Relaxed structures from a DFT study of S on Si's site at the stacking fault (4,1) on (0001) in SiC (P63mc); 4H polytype

They can include metastable forms, forms that only their symmetry keeps from distorting, and reference structures, such as a clean host or a free molecule. Many lattices were held, and may come from another functional. Learned potentials proposed many of the starting structures, and made any amorphous part.

A periodic cell with the fault and a point defect at one site (108 C, 1 S and 107 Si atoms), relaxed in r2SCAN:
216
Lattice="9.2277 -5.3276 0 0 10.6552 0 0 0 22.6585" pbc="T T T"
Si 7.689 -2.666 -0.001
Si 3.075 -0.002 -0.001
Si 6.151 -0.002 -0.002
Si 1.538 2.662 -0.001
Si 4.614 2.662 -0.001
Si 7.689 2.662 -0.001
Si -0.001 5.325 -0.002
Si 3.075 5.326 -0.002
Si 6.151 5.326 -0.001
Si 1.537 7.989 -0.002
Si 4.613 7.99 -0.001
Si -0.001 10.653 -0.002
C 7.688 -2.665 1.892
C 3.076 -0.001 1.892
C 6.151 -0.002 1.891
C 1.538 2.662 1.892
C 4.615 2.663 1.892
C 7.689 2.661 1.892
C -0.001 5.324 1.891
C 3.075 5.326 1.891
C 6.151 5.326 1.892
C 1.537 7.989 1.892
C 4.612 7.99 1.892
C -0.001 10.653 1.891
Si 4.614 -0.889 2.512
Si 7.688 -0.889 2.512
Si -0.001 1.775 2.51
Si 3.077 1.775 2.511
Si 6.152 1.773 2.512
Si 1.538 4.438 2.512
Si 4.612 4.439 2.512
Si 7.689 4.437 2.51
Si -0.001 7.099 2.511
Si 3.075 7.101 2.512
Si 6.149 7.103 2.511
Si 1.538 9.765 2.51
C 4.615 -0.888 4.4
C 7.687 -0.889 4.4
C -0.001 1.776 4.398
C 3.079 1.776 4.397
C 6.151 1.772 4.4
C 1.539 4.439 4.4
C 4.612 4.439 4.4
C 7.688 4.437 4.398
C -0.001 7.097 4.397
C 3.075 7.099 4.4
C 6.147 7.104 4.397
C 1.539 9.765 4.398
Si 6.151 -1.777 5.032
Si 1.543 0.889 5.018
Si 4.614 0.886 5.032
Si 7.689 0.885 5.032
Si 6.146 3.547 5.023
Si -0.001 3.556 5.023
Si 3.076 3.55 5.032
Si 1.537 6.213 5.032
Si 4.612 6.214 5.032
Si 7.684 6.217 5.018
Si -0.001 8.871 5.017
Si 3.08 8.874 5.023
C 6.15 -1.776 6.929
C 1.549 0.893 6.907
C 4.615 0.887 6.929
C 7.689 0.884 6.929
C 6.146 3.546 6.912
C 0 3.557 6.912
C 3.077 3.551 6.929
C 1.538 6.212 6.929
C 4.612 6.215 6.929
C 7.678 6.22 6.907
C 0 8.864 6.907
C 3.081 8.874 6.912
Si 4.609 -0.888 7.549
Si 7.69 -0.894 7.55
Si 0 1.771 7.497
Si 3.079 1.776 7.548
Si 6.154 1.777 7.549
Si 1.537 4.434 7.55
Si 4.617 4.439 7.549
Si 7.692 4.439 7.497
Si 0 7.098 7.548
Si 3.073 7.104 7.549
Si 6.148 7.104 7.548
Si 1.535 9.767 7.497
C 4.6 -0.888 9.441
C 7.695 -0.903 9.441
C 0 1.794 9.397
C 3.075 1.774 9.444
C 6.16 1.784 9.441
C 1.533 4.425 9.441
C 4.627 4.44 9.441
C 7.672 4.428 9.396
C 0 7.103 9.444
C 3.067 7.112 9.441
C 6.153 7.101 9.444
C 1.555 9.756 9.397
S 0 10.653 9.529
Si 7.672 -2.67 10.102
Si 3.081 0.015 10.102
Si 6.152 -0.002 10.076
Si 7.701 2.648 10.102
Si 1.555 2.658 10.102
Si 4.619 2.665 10.081
Si 0 5.319 10.081
Si 3.076 5.326 10.076
Si 6.146 5.343 10.102
Si 1.526 7.976 10.102
Si 4.608 7.993 10.081
C 7.689 -2.672 11.971
C 3.07 0.002 11.971
C 6.152 -0.002 11.962
C 1.538 2.656 11.971
C 4.616 2.663 11.963
C 7.695 2.665 11.971
C 0 5.324 11.963
C 3.076 5.326 11.962
C 6.157 5.33 11.971
C 1.532 7.992 11.971
C 4.612 7.991 11.963
C 0 10.654 12.081
Si 6.152 -1.781 12.595
Si 1.504 0.867 12.603
Si 4.611 0.888 12.595
Si 7.692 0.888 12.595
Si 0 3.544 12.593
Si 3.076 3.547 12.595
Si 6.157 3.553 12.593
Si 1.535 6.216 12.595
Si 4.617 6.216 12.595
Si 7.723 6.195 12.603
Si 0 8.916 12.603
Si 3.07 8.881 12.593
C 6.149 -1.777 14.479
C 1.552 0.894 14.499
C 4.616 0.888 14.48
C 7.69 0.883 14.479
C 0 3.548 14.478
C 3.079 3.551 14.479
C 6.154 3.551 14.478
C 1.537 6.211 14.48
C 4.612 6.216 14.48
C 7.676 6.222 14.499
C 0 8.862 14.499
C 3.074 8.879 14.478
Si 4.612 -0.888 15.108
Si 7.689 -0.892 15.108
Si 0 1.769 15.112
Si 3.078 1.775 15.116
Si 6.154 1.775 15.108
Si 1.538 4.435 15.108
Si 4.616 4.44 15.108
Si 7.695 4.441 15.112
Si 0 7.099 15.116
Si 3.074 7.103 15.108
Si 6.15 7.103 15.117
Si 1.533 9.769 15.112
C 4.613 -0.888 17.001
C 7.689 -0.891 17.001
C 0 1.775 17.005
C 3.081 1.777 17.008
C 6.153 1.774 17.001
C 1.539 4.436 17.001
C 4.615 4.44 17.001
C 7.689 4.438 17.005
C 0 7.096 17.008
C 3.074 7.102 17.001
C 6.146 7.105 17.008
C 1.538 9.765 17.005
Si 6.15 -1.777 17.63
Si 1.539 0.887 17.629
Si 4.615 0.887 17.63
Si 7.69 0.884 17.63
Si 0 3.549 17.629
Si 3.078 3.551 17.63
Si 6.153 3.551 17.629
Si 1.537 6.212 17.63
Si 4.612 6.215 17.63
Si 7.688 6.215 17.629
Si 0 8.876 17.629
Si 3.075 8.878 17.629
C 6.151 -1.777 19.523
C 1.538 0.886 19.522
C 4.614 0.886 19.522
C 7.689 0.885 19.522
C 6.151 3.549 19.522
C 0 3.551 19.522
C 3.076 3.551 19.523
C 1.538 6.213 19.522
C 4.613 6.213 19.522
C 7.689 6.214 19.522
C 0 8.877 19.522
C 3.076 8.877 19.522
Si 4.614 -0.89 20.143
Si 7.689 -0.89 20.143
Si 0 1.774 20.143
Si 3.076 1.774 20.143
Si 6.151 1.774 20.143
Si 1.538 4.438 20.143
Si 4.613 4.438 20.143
Si 7.689 4.438 20.142
Si 0 7.101 20.142
Si 3.076 7.101 20.143
Si 6.151 7.102 20.143
Si 1.538 9.765 20.142
C 4.613 -0.89 22.03
C 7.689 -0.89 22.03
C -0.001 1.774 22.03
C 3.076 1.774 22.03
C 6.151 1.774 22.03
C 1.537 4.438 22.03
C 4.613 4.438 22.03
C 7.689 4.438 22.03
C -0.001 7.101 22.029
C 3.075 7.102 22.03
C 6.151 7.102 22.03
C 1.538 9.765 22.03

A periodic cell with the fault and a point defect at one site (108 C, 1 S and 107 Si atoms), relaxed in r2SCAN:
216
Lattice="9.2277 -5.3276 0 0 10.6552 0 0 0 22.6585" pbc="T T T"
Si 4.615 -2.665 0.001
Si 7.693 -2.665 -0.002
Si 3.076 -0.001 -0.001
Si 6.153 -0.002 0.001
Si 1.538 2.663 -0.001
Si 4.614 2.663 0.001
Si 7.692 2.664 0.001
Si 0 5.328 0.001
Si 3.076 5.328 0.002
Si 6.154 5.328 0.001
Si 1.539 7.994 -0.002
C 7.689 -2.666 1.891
C 3.074 -0.001 1.891
C 6.15 -0.002 1.893
C 9.226 -0.001 1.893
C 1.536 2.662 1.891
C 4.612 2.662 1.892
C 7.688 2.662 1.893
C 3.074 5.326 1.893
C 6.15 5.326 1.893
C 9.226 5.326 1.891
C 1.536 7.991 1.891
C 4.612 7.99 1.893
Si 9.226 -3.554 2.517
Si 4.611 -0.89 2.518
Si 7.688 -0.89 2.518
Si 3.073 1.774 2.517
Si 6.15 1.773 2.517
Si 9.226 1.774 2.518
Si 1.535 4.438 2.518
Si 4.611 4.438 2.518
Si 7.688 4.438 2.517
Si 3.073 7.102 2.518
Si 6.15 7.102 2.518
Si 1.536 9.766 2.517
C 9.223 -3.555 4.403
C 4.609 -0.892 4.404
C 7.685 -0.892 4.404
C 3.071 1.772 4.403
C 6.147 1.772 4.403
C 9.223 1.772 4.404
C 1.533 4.436 4.404
C 4.608 4.436 4.403
C 7.685 4.436 4.403
C 3.071 7.1 4.404
C 6.147 7.1 4.404
C 1.533 9.764 4.403
Si 6.146 -1.78 5.037
Si 9.222 -1.78 5.037
Si 1.532 0.884 5.036
Si 4.608 0.884 5.036
Si 7.684 0.884 5.036
Si 3.07 3.548 5.036
Si 6.145 3.547 5.034
Si 9.222 3.548 5.035
Si 1.533 6.211 5.037
Si 4.608 6.212 5.036
Si 7.684 6.212 5.035
Si 3.07 8.875 5.037
C 6.143 -1.781 6.929
C 9.218 -1.781 6.93
C 1.528 0.881 6.928
C 4.604 0.881 6.928
C 7.681 0.882 6.929
C 3.066 3.545 6.928
C 6.141 3.544 6.925
C 9.219 3.545 6.926
C 1.53 6.209 6.929
C 4.605 6.209 6.929
C 7.68 6.209 6.926
C 3.067 8.872 6.93
Si 7.678 4.432 7.549
Si 9.217 -3.558 7.553
Si 4.604 -0.894 7.555
Si 7.679 -0.893 7.556
Si 3.065 1.769 7.553
Si 6.141 1.769 7.552
Si 9.219 1.77 7.554
Si 1.528 4.433 7.556
Si 4.604 4.432 7.552
Si 3.067 7.096 7.556
Si 6.143 7.097 7.554
Si 1.528 9.76 7.553
C 9.212 -3.561 9.437
C 4.6 -0.896 9.443
C 7.676 -0.894 9.445
C 3.062 1.766 9.44
C 6.138 1.767 9.44
C 9.216 1.767 9.44
C 1.526 4.429 9.443
C 4.601 4.43 9.44
C 7.672 4.428 9.431
C 3.065 7.092 9.445
C 6.14 7.096 9.44
C 1.523 9.757 9.437
Si 7.677 -2.672 10.07
Si 3.056 -0.009 10.069
Si 6.136 -0.007 10.071
Si 9.216 -0.008 10.069
Si 1.521 2.649 10.069
Si 4.6 2.654 10.063
Si 7.677 2.655 10.065
Si 3.064 5.315 10.071
Si 6.139 5.319 10.064
Si 9.208 5.315 10.063
Si 1.526 7.983 10.07
Si 4.602 7.983 10.069
C 9.203 5.312 11.932
C 7.675 -2.67 11.958
C 3.051 -0.01 11.954
C 6.133 -0.003 11.969
C 9.215 -0.009 11.956
C 1.519 2.645 11.954
C 4.6 2.654 11.958
C 7.676 2.652 11.95
C 3.065 5.311 11.969
C 6.136 5.319 11.95
C 1.527 7.98 11.958
C 4.601 7.982 11.956
Si 6.137 -1.783 12.583
Si 9.217 -1.787 12.583
Si 1.506 0.868 12.618
Si 4.577 0.879 12.557
Si 7.68 0.883 12.585
Si 3.051 3.523 12.557
Si 6.148 3.548 12.577
Si 9.213 3.545 12.581
Si 1.526 6.204 12.583
Si 4.606 6.208 12.585
Si 7.678 6.204 12.581
Si 3.062 8.873 12.583
C 1.43 0.824 14.429
C 6.135 -1.761 14.472
C 9.214 -1.789 14.47
C 4.657 0.887 14.467
C 7.698 0.877 14.472
C 9.217 3.518 14.468
C 3.098 3.588 14.467
C 6.164 3.557 14.46
C 1.544 6.191 14.472
C 4.61 6.226 14.472
C 7.657 6.221 14.468
C 3.059 8.871 14.47
Si 6.142 -3.545 15.097
Si 1.515 -0.865 15.07
Si 4.581 -0.908 15.108
Si 7.684 -0.892 15.1
Si 0.01 1.743 15.07
Si 6.189 1.797 15.113
Si 1.505 4.42 15.108
Si 7.699 4.444 15.086
Si 4.652 4.459 15.113
Si 0.002 7.089 15.097
Si 3.07 7.098 15.1
S 3.557 2.052 15.287
C 6.153 -3.544 16.993
C 9.223 -3.549 16.977
C 4.612 -0.881 16.996
C 7.693 -0.888 16.995
C 3.121 1.801 17.001
C 6.176 1.777 17.001
C 1.544 4.433 16.996
C 7.694 4.441 16.986
C 4.628 4.459 17.001
C 0.008 7.099 16.993
C 3.079 7.105 16.995
C 1.539 9.76 16.977
Si 7.693 -4.438 17.613
Si 6.158 -1.776 17.623
Si 1.52 0.877 17.567
Si 7.708 0.884 17.628
Si 0 3.543 17.619
Si 6.164 3.557 17.626
Si 1.542 6.219 17.623
Si 4.621 6.231 17.629
Si 0.004 8.879 17.614
Si 3.069 8.882 17.619
Si 4.667 0.879 17.651
Si 3.096 3.6 17.651
C 7.694 -4.439 19.511
C 3.079 -1.775 19.513
C 6.155 -1.774 19.516
C 1.552 0.895 19.483
C 4.621 0.889 19.525
C 7.696 0.888 19.52
C 0.003 3.553 19.513
C 3.081 3.556 19.525
C 6.156 3.553 19.518
C 1.542 6.215 19.516
C 4.618 6.22 19.52
C 0.004 8.881 19.511
Si 6.158 -3.55 20.141
Si 1.542 -0.883 20.128
Si 4.616 -0.893 20.144
Si 7.693 -0.888 20.142
Si 0.007 1.776 20.128
Si 3.077 1.776 20.139
Si 6.162 1.779 20.147
Si 1.535 4.443 20.144
Si 4.623 4.445 20.147
Si 7.696 4.442 20.139
Si 0.005 7.107 20.141
Si 3.079 7.105 20.142
C 6.154 -3.552 22.027
C 1.539 -0.885 22.019
C 4.615 -0.889 22.028
C 7.691 -0.889 22.028
C 0.004 1.774 22.019
C 3.076 1.776 22.024
C 6.154 1.776 22.029
C 1.538 4.44 22.028
C 4.615 4.44 22.03
C 7.691 4.44 22.026
C 0.002 7.104 22.027
C 3.077 7.104 22.028
Si 0.001 0 22.656

A periodic cell with the fault and a point defect at one site (108 C, 1 S and 107 Si atoms), relaxed in r2SCAN:
216
Lattice="9.2277 -5.3276 0 0 10.6552 0 0 0 22.6585" pbc="T T T"
Si 9.226 -5.326 0.004
Si 4.612 -2.659 0
Si 7.687 -2.66 0.004
Si 3.075 0.002 0.001
Si 6.149 0.003 0
Si 9.225 0.003 0.004
Si 1.537 2.666 0.003
Si 4.613 2.665 0.001
Si 7.686 2.665 0
Si 3.075 5.331 0.004
Si 6.151 5.331 0.004
Si 1.536 7.993 0.004
C 4.615 -2.662 1.894
C 7.691 -2.663 1.895
C 0.001 0 1.895
C 3.077 0.001 1.894
C 6.152 0.001 1.893
C 1.539 2.664 1.894
C 4.615 2.664 1.894
C 7.689 2.664 1.893
C 0.001 5.328 1.895
C 3.077 5.329 1.895
C 6.153 5.329 1.895
C 1.539 7.992 1.895
Si 6.153 -3.551 2.52
Si 1.54 -0.888 2.52
Si 4.615 -0.887 2.52
Si 7.691 -0.887 2.52
Si 0.002 1.776 2.52
Si 3.078 1.776 2.52
Si 6.153 1.776 2.52
Si 1.54 4.44 2.52
Si 4.615 4.44 2.52
Si 7.691 4.44 2.52
Si 0.001 7.104 2.52
Si 3.078 7.104 2.52
C 6.155 -3.553 4.406
C 1.542 -0.889 4.406
C 4.617 -0.889 4.406
C 7.694 -0.889 4.405
C 0.004 1.774 4.405
C 3.08 1.775 4.406
C 6.155 1.775 4.406
C 1.542 4.439 4.405
C 4.618 4.439 4.406
C 7.694 4.438 4.406
C 0.004 7.103 4.406
C 3.08 7.102 4.406
Si 7.694 -4.441 5.038
Si 3.08 -1.778 5.039
Si 6.156 -1.778 5.037
Si 1.543 0.886 5.038
Si 4.619 0.886 5.038
Si 7.694 0.887 5.037
Si 0.005 3.55 5.036
Si 3.081 3.55 5.038
Si 6.157 3.551 5.039
Si 1.542 6.214 5.038
Si 4.618 6.214 5.039
Si 0.005 8.878 5.039
C 7.697 -4.442 6.931
C 3.083 -1.78 6.932
C 6.16 -1.779 6.928
C 1.546 0.885 6.93
C 4.622 0.884 6.93
C 7.698 0.885 6.928
C 0.009 3.548 6.927
C 3.084 3.548 6.93
C 6.16 3.549 6.932
C 1.545 6.212 6.931
C 4.621 6.212 6.931
C 0.007 8.877 6.931
Si 6.159 -3.554 7.556
Si 1.546 -0.891 7.557
Si 4.622 -0.892 7.556
Si 7.7 -0.892 7.552
Si 0.009 1.772 7.554
Si 3.085 1.772 7.555
Si 6.161 1.772 7.555
Si 1.546 4.436 7.554
Si 4.622 4.436 7.558
Si 7.698 4.437 7.558
Si 0.007 7.101 7.556
Si 3.083 7.099 7.558
C 6.162 -3.557 9.442
C 1.55 -0.892 9.445
C 4.627 -0.895 9.44
C 7.706 -0.896 9.433
C 0.012 1.771 9.442
C 3.088 1.77 9.442
C 6.165 1.77 9.44
C 1.549 4.434 9.442
C 4.625 4.433 9.445
C 7.702 4.437 9.447
C 0.01 7.1 9.442
C 3.086 7.096 9.447
Si 4.625 -2.669 10.072
Si 7.701 -2.668 10.067
Si 0.014 -0.003 10.073
Si 3.094 -0.006 10.071
Si 6.17 -0.009 10.065
Si 1.551 2.658 10.064
Si 4.629 2.653 10.071
Si 7.7 2.659 10.072
Si 0.011 5.323 10.067
Si 3.086 5.319 10.073
Si 6.162 5.323 10.071
Si 1.548 7.987 10.072
C 6.175 -0.012 11.935
C 7.702 -2.672 11.953
C 0.017 0.001 11.971
C 3.099 -0.006 11.956
C 4.632 2.649 11.957
C 1.55 2.658 11.96
C 7.703 2.661 11.96
C 0.014 5.323 11.953
C 3.085 5.314 11.971
C 6.163 5.322 11.958
C 1.549 7.987 11.959
C 4.624 7.983 11.96
Si 7.698 -4.441 12.587
Si 3.088 -1.778 12.586
Si 6.165 -1.779 12.583
Si 1.573 0.882 12.559
Si 4.644 0.872 12.621
Si 7.7 0.879 12.583
Si 3.099 3.526 12.559
Si 6.161 3.544 12.586
Si 0.002 3.552 12.579
Si 1.545 6.212 12.587
Si 4.624 6.207 12.585
Si 0.013 8.876 12.585
C 4.72 0.828 14.432
C 3.092 -1.78 14.473
C 6.161 -1.805 14.47
C 9.214 -1.767 14.462
C 1.493 0.89 14.469
C 7.722 0.898 14.47
C 6.164 3.543 14.473
C 3.052 3.592 14.47
C 1.54 6.23 14.474
C 4.607 6.194 14.474
C 7.68 6.209 14.474
C 0.016 8.899 14.474
Si 9.189 -3.527 15.115
Si 1.569 -0.905 15.11
Si 4.635 -0.861 15.073
Si 7.679 -0.88 15.088
Si 6.141 1.746 15.072
Si 4.645 4.423 15.111
Si 7.694 4.439 15.102
Si 1.498 4.463 15.115
Si 0.008 7.114 15.099
Si 3.08 7.102 15.102
Si 6.148 7.093 15.099
S 2.595 2.055 15.289
C 9.202 -3.547 17.003
C 1.539 -0.878 16.999
C 4.612 -0.892 16.98
C 7.683 -0.883 16.989
C 3.029 1.804 17.003
C 6.156 1.782 16.98
C 9.225 1.786 16.995
C 4.607 4.436 16.999
C 7.685 4.443 16.997
C 1.523 4.462 17.003
C 3.072 7.108 16.997
C 6.142 7.102 16.995
Si 3.081 -1.77 17.622
Si 6.146 -1.773 17.616
Si 9.214 -1.767 17.628
Si 4.63 0.88 17.57
Si 7.685 0.893 17.616
Si 6.151 3.546 17.621
Si 9.221 3.555 17.625
Si 1.529 6.235 17.631
Si 4.608 6.222 17.625
Si 7.67 6.216 17.631
Si 1.484 0.882 17.653
Si 3.055 3.603 17.653
C 3.072 -1.772 19.515
C 6.147 -1.771 19.513
C 9.222 -1.771 19.52
C 1.53 0.892 19.527
C 4.599 0.898 19.485
C 7.684 0.892 19.513
C 3.07 3.559 19.527
C 6.148 3.556 19.515
C 9.224 3.557 19.518
C 1.532 6.223 19.522
C 4.608 6.218 19.518
C 7.682 6.219 19.523
Si 6.145 -3.546 20.144
Si 9.216 -3.545 20.149
Si 4.608 -0.88 20.131
Si 7.683 -0.882 20.141
Si 3.073 1.779 20.142
Si 6.143 1.779 20.131
Si 9.22 1.78 20.144
Si 1.528 4.449 20.149
Si 4.615 4.446 20.147
Si 7.685 4.443 20.144
Si 3.072 7.108 20.144
Si 1.534 9.765 20.146
C 6.149 -3.548 22.03
C 9.225 -3.549 22.032
C 1.536 -0.886 22.03
C 4.612 -0.882 22.021
C 7.687 -0.885 22.028
C 3.074 1.778 22.026
C 6.147 1.777 22.022
C 9.224 1.779 22.03
C 1.536 4.443 22.032
C 4.612 4.442 22.03
C 7.687 4.442 22.03
C 3.074 7.107 22.03

A periodic cell with the fault and a point defect at one site (108 C, 1 S and 107 Si atoms), relaxed in r2SCAN:
216
Lattice="9.2277 -5.3276 0 0 10.6552 0 0 0 22.6585" pbc="T T T"
Si 7.687 -2.662 0.008
Si -0.001 0.001 0.007
Si 3.074 0.002 0.005
Si 6.149 0.001 0.007
Si 9.225 0.001 0.007
Si 1.538 2.664 0.005
Si 4.611 2.664 0.005
Si 7.688 2.666 0.008
Si 3.074 5.327 0.007
Si 6.151 5.329 0.008
Si 1.536 7.991 0.007
Si 4.611 7.991 0.008
C 9.226 -5.327 1.899
C 7.687 -2.663 1.9
C 3.074 0.001 1.899
C 6.15 0.001 1.9
C 9.225 0.001 1.9
C 1.536 2.664 1.899
C 4.612 2.664 1.899
C 7.689 2.665 1.9
C 3.074 5.328 1.899
C 6.151 5.329 1.9
C 1.536 7.991 1.9
C 4.612 7.991 1.9
Si 6.15 -3.551 2.521
Si 9.226 -3.551 2.519
Si 1.537 -0.887 2.519
Si 4.612 -0.888 2.519
Si 7.687 -0.887 2.52
Si 3.074 1.777 2.519
Si 6.15 1.777 2.519
Si 9.226 1.776 2.521
Si 1.536 4.44 2.519
Si 4.612 4.44 2.519
Si 7.689 4.441 2.52
Si 3.074 7.103 2.52
C 6.151 -3.552 4.407
C 9.226 -3.552 4.406
C 1.537 -0.888 4.406
C 4.613 -0.888 4.406
C 7.688 -0.888 4.407
C 3.075 1.776 4.407
C 6.151 1.776 4.406
C 9.227 1.776 4.407
C 1.537 4.44 4.406
C 4.613 4.44 4.406
C 7.689 4.44 4.407
C 3.075 7.104 4.407
Si 7.688 -4.44 5.034
Si 3.075 -1.776 5.033
Si 6.151 -1.776 5.034
Si 9.227 -1.776 5.033
Si 1.536 0.888 5.034
Si 4.613 0.888 5.034
Si 7.689 0.888 5.034
Si 3.075 3.552 5.034
Si 6.15 3.552 5.033
Si 9.226 3.551 5.034
Si 1.537 6.216 5.034
Si 4.613 6.216 5.034
C 3.076 -1.775 6.926
C 6.152 -1.777 6.927
C 1.537 0.887 6.927
C 4.614 0.887 6.927
C 7.69 0.887 6.927
C 0 3.551 6.925
C 3.075 3.552 6.927
C 6.15 3.551 6.926
C 9.226 3.551 6.927
C 1.537 6.217 6.927
C 4.613 6.217 6.927
C 7.688 6.215 6.927
Si 9.226 -3.553 7.546
Si 4.615 -0.889 7.546
Si 7.691 -0.889 7.547
Si 3.075 1.776 7.546
Si 6.153 1.775 7.546
Si 1.537 4.441 7.546
Si 4.613 4.441 7.546
Si 7.687 4.438 7.547
Si 3.075 7.106 7.548
Si 1.536 9.766 7.546
Si 6.151 -3.552 7.55
Si 0 7.103 7.55
C 6.152 -3.552 9.441
C 9.225 -3.554 9.433
C 4.617 -0.89 9.433
C 7.694 -0.89 9.435
C 3.076 1.775 9.435
C 6.155 1.774 9.433
C 1.538 4.442 9.433
C 4.614 4.443 9.433
C 7.686 4.437 9.435
C 0 7.103 9.441
C 3.076 7.107 9.435
C 1.535 9.765 9.433
Si 3.076 -0.007 10.049
Si 1.532 2.666 10.049
Si 4.619 2.667 10.049
Si 4.614 -2.664 10.064
Si 7.69 -2.664 10.064
Si 6.157 -0.003 10.053
Si 7.69 2.664 10.064
Si 0 5.327 10.064
Si 3.076 5.333 10.053
Si 6.152 5.327 10.064
Si 9.223 5.324 10.053
Si 1.538 7.991 10.064
C 3.076 -0.015 11.934
C 6.158 -0.004 11.938
C 1.526 2.67 11.934
C 4.627 2.671 11.934
C 3.076 5.333 11.938
C 9.222 5.324 11.938
C 7.688 -2.664 11.957
C 9.226 0.001 11.957
C 7.692 2.664 11.957
C 6.154 5.329 11.957
C 1.538 7.989 11.957
C 4.615 7.989 11.957
Si 1.54 0.889 12.525
Si 4.612 0.889 12.525
Si 3.076 3.549 12.525
Si 7.694 -4.439 12.577
Si 6.149 -1.774 12.577
Si 9.224 -1.774 12.575
Si 7.686 0.889 12.577
Si 6.156 3.554 12.575
Si 1.539 6.211 12.577
Si 4.613 6.211 12.577
Si 0.003 8.881 12.577
Si 3.076 8.874 12.575
C 1.515 0.874 14.425
C 4.637 0.875 14.426
C 3.076 3.578 14.426
C 7.704 -4.438 14.47
C 3.076 -1.776 14.472
C 6.143 -1.764 14.47
C 7.675 0.889 14.47
S 3.076 1.776 14.519
C 0 3.551 14.472
C 6.151 3.552 14.472
C 1.544 6.202 14.47
C 4.608 6.202 14.47
C 0.009 8.891 14.47
Si 6.151 -3.552 15.109
Si 9.222 -3.533 15.136
Si 4.601 -0.902 15.135
Si 7.684 -0.885 15.114
Si 6.158 1.795 15.135
Si 1.519 4.435 15.136
Si 4.633 4.435 15.135
Si 7.695 4.443 15.114
Si 0 7.103 15.109
Si 3.076 7.097 15.114
Si 1.551 9.753 15.135
C 6.151 -3.551 16.998
C 1.54 -0.886 17.009
C 4.61 -0.886 17.009
C 7.688 -0.887 17.001
C 0.002 1.778 17.009
C 6.149 1.778 17.009
C 1.537 4.436 17.009
C 4.614 4.437 17.009
C 7.69 4.441 17.001
C 0 7.104 16.998
C 3.075 7.103 17.001
C 3.075 1.776 17.113
Si 7.692 -4.438 17.636
Si 3.075 -1.774 17.642
Si 6.149 -1.773 17.636
Si 1.571 0.907 17.638
Si 4.58 0.908 17.638
Si 7.686 0.889 17.636
Si 3.076 3.513 17.638
Si 0 3.551 17.642
Si 6.15 3.551 17.642
Si 1.538 6.213 17.636
Si 4.613 6.213 17.636
Si 0.002 8.882 17.636
C 3.075 -1.774 19.53
C 6.153 -1.777 19.525
C 1.521 0.88 19.541
C 4.628 0.88 19.541
C 7.691 0.888 19.525
C 0 3.551 19.53
C 3.075 3.57 19.541
C 6.149 3.552 19.529
C 9.224 3.55 19.525
C 1.536 6.219 19.525
C 4.613 6.219 19.525
C 7.686 6.215 19.525
Si 6.15 -3.551 20.149
Si 7.69 -0.888 20.15
Si 3.075 1.776 20.132
Si 9.226 1.777 20.149
Si 9.226 -3.556 20.155
Si 1.532 -0.885 20.154
Si 4.617 -0.885 20.155
Si 6.15 1.772 20.155
Si 1.541 4.443 20.155
Si 4.608 4.443 20.155
Si 7.687 4.44 20.15
Si 3.074 7.106 20.15
C 6.15 -3.551 22.036
C 9.223 -3.549 22.04
C 4.612 -0.89 22.04
C 7.686 -0.886 22.036
C 3.074 1.777 22.032
C 6.153 1.778 22.04
C 9.226 1.777 22.036
C 1.533 4.442 22.04
C 4.615 4.442 22.04
C 7.689 4.441 22.036
C 3.074 7.103 22.036
C 1.536 9.765 22.04
